Relaxed structures from a DFT study of one In atom on free-standing monolayer 1H-MoSe2 with one Se vacancy in the upper face

They can include metastable forms and reference structures, such as a clean host or a free molecule. Learned potentials proposed many of the starting structures, and made any amorphous part.

A slab (InMo27Se53, net moment 1 μB), relaxed in r2SCAN+rVV10:
81
Lattice="14.8664 8.5831 0 -14.8664 8.5831 0 0 0 17" pbc="T T F"
Se -1.649 2.871 6.32
Se 11.578 8.578 6.342
Se -1.63 14.287 6.342
Se 1.681 14.269 6.32
Se 0.002 17.145 6.26
Se 1.676 2.829 6.352
Se -4.94 2.853 6.386
Se -9.884 5.708 6.382
Se -6.589 5.716 6.397
Se -3.292 5.721 6.39
Se 0.021 5.719 6.382
Se 3.326 5.7 6.401
Se 6.627 5.707 6.408
Se -11.559 8.587 6.353
Se -8.248 8.58 6.401
Se -4.942 8.58 6.407
Se -1.636 8.577 6.397
Se 1.675 8.569 6.397
Se 4.978 8.563 6.407
Se 8.28 8.572 6.397
Se -9.895 11.431 6.402
Se -6.591 11.435 6.408
Se -3.283 11.435 6.397
Se 0.02 11.428 6.387
Se 3.328 11.421 6.39
Se 6.629 11.427 6.397
Se -4.935 14.295 6.392
Mo -1.578 0.969 7.929
Mo 0.07 15.282 7.929
Mo -3.275 3.798 8.032
Mo 0.012 3.778 8.007
Mo 3.307 3.779 8.049
Mo -1.634 6.662 8.046
Mo -13.287 9.472 7.96
Mo -9.92 9.523 8.049
Mo 9.949 9.53 8.036
Mo -1.619 12.401 8.036
Mo 1.671 12.397 8.032
Mo 4.972 12.387 8.046
Mo -3.257 15.263 8.018
Mo 3.297 15.254 8.007
Mo -6.587 3.806 8.052
Mo -8.247 6.667 8.051
Mo -4.938 6.666 8.058
Mo 1.67 6.657 8.051
Mo 4.973 6.655 8.065
Mo 8.288 6.666 8.057
Mo -6.597 9.529 8.065
Mo -3.283 9.532 8.061
Mo 0.022 9.525 8.052
Mo 3.323 9.523 8.058
Mo 6.633 9.523 8.06
Mo -8.244 12.384 8.066
Mo -4.93 12.394 8.057
Se -4.923 2.848 9.697
Se -1.594 2.801 9.67
Se 1.607 2.767 9.665
Se -6.594 5.712 9.712
Se -3.278 5.697 9.703
Se 0.017 5.68 9.687
Se 3.309 5.688 9.712
Se 6.634 5.712 9.721
Se -11.647 8.558 9.665
Se -8.266 8.571 9.712
Se -4.937 8.575 9.718
Se -1.629 8.568 9.71
Se 1.669 8.565 9.712
Se 4.977 8.569 9.718
Se 8.305 8.577 9.709
Se 11.683 8.592 9.651
Se -9.91 11.422 9.713
Se -6.584 11.439 9.721
Se 0.025 11.446 9.697
Se 3.315 11.445 9.704
Se 6.625 11.438 9.71
Se -3.267 11.454 9.71
Se -4.902 14.314 9.699
Se 4.947 14.307 9.687
Se -1.565 14.372 9.651
Se 1.649 14.351 9.67
In -0.022 17.13 10.74

A slab (InMo27Se53, net moment 1 μB), relaxed in r2SCAN+rVV10:
81
Lattice="14.8664 8.5831 0 -14.8664 8.5831 0 0 0 17" pbc="T T F"
In -0.031 15.213 5.673
Se -0.018 0.037 7.83
Se -1.678 2.899 7.906
Se 1.667 2.852 7.941
Se -11.558 8.613 7.928
Se 11.53 8.602 7.912
Se -1.694 14.28 7.913
Se 1.711 14.256 7.885
Se -4.967 2.874 7.986
Se 4.959 2.868 8.001
Se -9.882 5.722 7.976
Se -6.601 5.73 8.003
Se -3.312 5.737 7.995
Se 0.001 5.73 7.983
Se 3.305 5.714 8.005
Se 6.598 5.72 8.013
Se 9.888 5.724 7.983
Se -8.256 8.593 8.001
Se -4.961 8.588 8.015
Se -1.658 8.581 8.001
Se 1.658 8.572 8.001
Se 4.957 8.571 8.015
Se 8.245 8.584 7.996
Se -6.612 11.447 8.013
Se -3.314 11.433 7.992
Se 0.002 11.418 7.969
Se 3.318 11.418 7.988
Se 6.61 11.44 8.002
Mo -1.621 0.98 9.495
Mo -13.288 9.487 9.535
Mo 0.06 15.292 9.459
Mo -3.294 3.812 9.63
Mo -0.005 3.783 9.597
Mo 3.288 3.792 9.647
Mo -11.575 6.698 9.583
Mo 11.571 6.71 9.592
Mo -9.934 9.537 9.639
Mo 0.003 9.535 9.648
Mo 9.922 9.543 9.625
Mo -1.635 12.402 9.614
Mo 1.648 12.4 9.613
Mo 4.951 12.403 9.645
Mo -6.607 3.821 9.656
Mo 6.602 3.814 9.67
Mo -8.259 6.683 9.652
Mo -4.954 6.678 9.667
Mo -1.652 6.671 9.652
Mo 1.649 6.664 9.656
Mo 4.948 6.665 9.674
Mo 8.259 6.68 9.657
Mo -6.614 9.542 9.671
Mo -3.302 9.544 9.664
Mo 3.303 9.532 9.663
Mo 6.609 9.536 9.666
Mo -4.947 12.41 9.653
Se -11.678 8.575 11.247
Se 11.672 8.61 11.229
Se -1.563 14.411 11.192
Se 1.608 14.391 11.222
Se -1.606 2.781 11.252
Se 1.584 2.753 11.253
Se -4.938 2.855 11.295
Se -9.947 5.746 11.279
Se -6.613 5.725 11.319
Se -3.292 5.701 11.311
Se -0.003 5.676 11.287
Se 3.284 5.691 11.319
Se 6.612 5.723 11.327
Se 9.953 5.754 11.29
Se -8.29 8.587 11.314
Se -4.954 8.589 11.326
Se -1.645 8.58 11.313
Se 1.646 8.576 11.316
Se 4.954 8.582 11.326
Se 8.288 8.591 11.31
Se -9.933 11.429 11.313
Se -6.598 11.456 11.323
Se -3.276 11.476 11.303
Se 0.005 11.469 11.286
Se 3.285 11.466 11.299
Se 6.601 11.455 11.313

A slab (InMo27Se53, net moment 1 μB), relaxed in r2SCAN+rVV10:
81
Lattice="14.8664 8.5831 0 -14.8664 8.5831 0 0 0 17" pbc="T T F"
In 13.143 7.587 5.64
Se 0.003 0.003 7.862
Se -1.663 2.899 7.932
Se 1.678 14.278 7.932
Se -4.966 2.879 8.017
Se 1.674 2.852 7.976
Se 4.962 2.865 8.035
Se -9.893 5.723 8.015
Se -6.604 5.732 8.038
Se -3.307 5.734 8.029
Se 0.009 5.737 8.015
Se 3.31 5.72 8.038
Se 6.603 5.722 8.046
Se 9.899 5.716 8.011
Se -11.56 8.608 7.976
Se -8.258 8.591 8.038
Se -4.959 8.585 8.049
Se -1.652 8.584 8.037
Se 1.661 8.582 8.038
Se 4.955 8.579 8.049
Se 8.243 8.587 8.027
Se 11.542 8.599 7.963
Se -6.61 11.441 8.046
Se -3.309 11.429 8.027
Se 0.01 11.426 8.017
Se 3.312 11.436 8.029
Se 6.608 11.444 8.037
Se -1.648 14.281 7.963
Mo -1.587 0.989 9.525
Mo 0.064 15.3 9.526
Mo 1.572 0.907 9.575
Mo 0.002 3.79 9.628
Mo -11.583 6.691 9.628
Mo 11.582 6.688 9.627
Mo -6.604 3.821 9.689
Mo -3.287 3.804 9.66
Mo 3.294 3.796 9.679
Mo 6.607 3.815 9.702
Mo -8.262 6.682 9.69
Mo -4.952 6.675 9.7
Mo -1.647 6.67 9.685
Mo 1.655 6.671 9.69
Mo 4.953 6.671 9.706
Mo 8.269 6.682 9.687
Mo -9.932 9.539 9.679
Mo -6.613 9.538 9.706
Mo -3.301 9.54 9.699
Mo 0.006 9.537 9.689
Mo 3.304 9.541 9.7
Mo 6.611 9.538 9.698
Mo 9.916 9.55 9.658
Mo -4.946 12.404 9.687
Mo -1.638 12.396 9.658
Mo 1.651 12.418 9.66
Mo 4.953 12.405 9.684
Se 11.683 8.609 11.246
Se -1.569 14.398 11.246
Se -1.593 2.782 11.285
Se 1.59 2.761 11.286
Se -4.934 2.854 11.328
Se 4.937 2.851 11.348
Se -9.946 5.747 11.32
Se -3.288 5.696 11.341
Se 0.003 5.68 11.321
Se 9.956 5.749 11.321
Se -11.68 8.58 11.286
Se -1.644 8.578 11.349
Se 8.292 8.592 11.342
Se -3.28 11.469 11.342
Se 0.005 11.467 11.329
Se 3.289 11.472 11.34
Se 6.606 11.454 11.349
Se 1.613 14.397 11.285
Se -6.612 5.724 11.353
Se 3.29 5.696 11.352
Se 6.619 5.727 11.356
Se -8.288 8.585 11.352
Se -4.953 8.584 11.36
Se 1.651 8.579 11.353
Se 4.957 8.586 11.36
Se -6.598 11.453 11.356

A slab (InMo27Se53, net moment 1 μB), relaxed in r2SCAN+rVV10:
81
Lattice="14.8664 8.5831 0 -14.8664 8.5831 0 0 0 17" pbc="T T F"
In -13.181 7.649 5.638
Se -1.683 2.895 7.943
Se 14.832 8.573 7.872
Se 1.67 14.26 7.938
Se -4.966 2.868 8.025
Se 1.654 2.85 7.97
Se 4.961 2.87 8.036
Se -9.892 5.714 8.01
Se -6.604 5.728 8.04
Se -3.315 5.737 8.031
Se -0.004 5.737 8.015
Se 3.304 5.711 8.04
Se 6.605 5.721 8.049
Se 9.902 5.723 8.024
Se -11.571 8.609 7.991
Se -8.253 8.592 8.036
Se -1.66 8.587 8.037
Se 1.656 8.575 8.037
Se 8.254 8.581 8.035
Se 11.545 8.597 7.97
Se -6.609 11.447 8.049
Se -3.309 11.443 8.033
Se -0.005 11.424 8.016
Se 3.316 11.416 8.024
Se 6.611 11.434 8.04
Se -1.669 14.287 7.951
Se -4.959 8.59 8.051
Se 4.96 8.569 8.05
Mo -1.594 0.995 9.544
Mo 0.033 15.281 9.524
Mo 1.539 0.92 9.574
Mo -0.012 3.79 9.629
Mo 11.587 6.693 9.639
Mo 3.283 15.261 9.625
Mo -6.607 3.817 9.693
Mo -3.295 3.811 9.667
Mo 3.283 3.785 9.678
Mo 6.602 3.814 9.705
Mo -8.267 6.681 9.688
Mo -4.957 6.679 9.702
Mo -1.656 6.674 9.686
Mo 1.648 6.665 9.689
Mo 4.95 6.662 9.707
Mo 8.265 6.678 9.696
Mo -9.925 9.543 9.678
Mo -6.615 9.54 9.706
Mo -3.303 9.546 9.701
Mo 0 9.534 9.688
Mo 3.304 9.53 9.698
Mo 6.612 9.531 9.703
Mo 9.925 9.541 9.669
Mo -4.95 12.408 9.694
Mo -1.64 12.414 9.661
Mo 1.652 12.394 9.656
Mo 4.95 12.397 9.681
Se -1.605 2.793 11.296
Se 1.57 2.76 11.292
Se 4.931 2.847 11.349
Se -4.938 2.855 11.335
Se -3.295 5.704 11.345
Se -0.006 5.681 11.321
Se 3.282 5.687 11.35
Se 9.953 5.75 11.331
Se -11.69 8.579 11.271
Se 11.686 8.611 11.265
Se 6.602 11.449 11.35
Se -3.281 11.475 11.345
Se 0.005 11.464 11.327
Se 3.288 11.458 11.339
Se 4.916 14.323 11.317
Se -1.574 14.4 11.264
Se 1.608 14.376 11.272
Se -6.617 5.725 11.353
Se 6.613 5.722 11.362
Se -8.291 8.585 11.351
Se -4.955 8.589 11.362
Se -1.648 8.581 11.351
Se 1.646 8.574 11.35
Se 4.955 8.577 11.361
Se 8.291 8.587 11.351
Se -6.602 11.453 11.36

A slab (InMo27Se53, net moment 1 μB), relaxed in r2SCAN+rVV10:
81
Lattice="14.8664 8.5831 0 -14.8664 8.5831 0 0 0 17" pbc="T T F"
Se 0.015 0.089 5.269
In 0.011 0.022 7.612
Se -1.623 2.771 8.403
Se 1.648 2.773 8.403
Se -4.945 2.865 8.416
Se -9.905 5.736 8.405
Se -6.594 5.731 8.422
Se -3.283 5.699 8.42
Se 0.012 5.699 8.409
Se 3.307 5.7 8.42
Se 6.617 5.731 8.422
Se 9.928 5.736 8.405
Se -11.586 8.601 8.375
Se -8.252 8.596 8.417
Se -4.934 8.589 8.427
Se -1.637 8.584 8.421
Se 1.66 8.585 8.421
Se 4.957 8.59 8.427
Se 8.276 8.596 8.417
Se 11.61 8.6 8.374
Se -9.897 11.448 8.416
Se -6.588 11.452 8.421
Se -3.271 11.473 8.417
Se 0.012 11.466 8.411
Se 3.294 11.473 8.417
Se 6.612 11.453 8.421
Se -1.593 14.391 8.386
Se 1.615 14.392 8.387
Mo 0.012 3.759 10.044
Mo -11.58 6.715 10.04
Mo 11.604 6.715 10.04
Mo -13.307 9.39 10.022
Mo 13.332 9.385 10.021
Mo 0.008 15.529 9.999
Mo -6.597 3.819 10.076
Mo -3.277 3.775 10.07
Mo 3.302 3.776 10.07
Mo -8.256 6.689 10.072
Mo -4.932 6.671 10.079
Mo -1.632 6.66 10.072
Mo 1.656 6.661 10.072
Mo 4.956 6.672 10.079
Mo 8.28 6.689 10.072
Mo -9.922 9.543 10.068
Mo -6.595 9.544 10.078
Mo 6.619 9.545 10.078
Mo 9.946 9.542 10.068
Mo -3.279 9.557 10.077
Mo 0.012 9.553 10.073
Mo 3.302 9.557 10.077
Mo -8.245 12.403 10.077
Mo -4.93 12.418 10.071
Mo 4.954 12.419 10.07
Mo -1.613 12.457 10.062
Mo 1.636 12.458 10.062
Se -1.586 2.73 11.685
Se 1.611 2.733 11.686
Se -4.934 2.858 11.729
Se -6.599 5.731 11.731
Se -3.275 5.69 11.728
Se 0.012 5.673 11.715
Se 3.3 5.691 11.728
Se 6.623 5.732 11.731
Se 9.955 5.75 11.715
Se -9.931 5.75 11.715
Se -11.643 8.596 11.707
Se -8.264 8.594 11.73
Se -4.933 8.59 11.731
Se -1.633 8.582 11.729
Se 1.657 8.582 11.729
Se 4.956 8.591 11.731
Se 8.288 8.595 11.73
Se 11.667 8.596 11.707
Se -9.908 11.441 11.729
Se -6.583 11.457 11.731
Se -3.262 11.487 11.724
Se 0.012 11.484 11.722
Se 3.286 11.488 11.724
Se 6.607 11.457 11.731
Se -1.559 14.45 11.683
Se 1.581 14.452 11.682
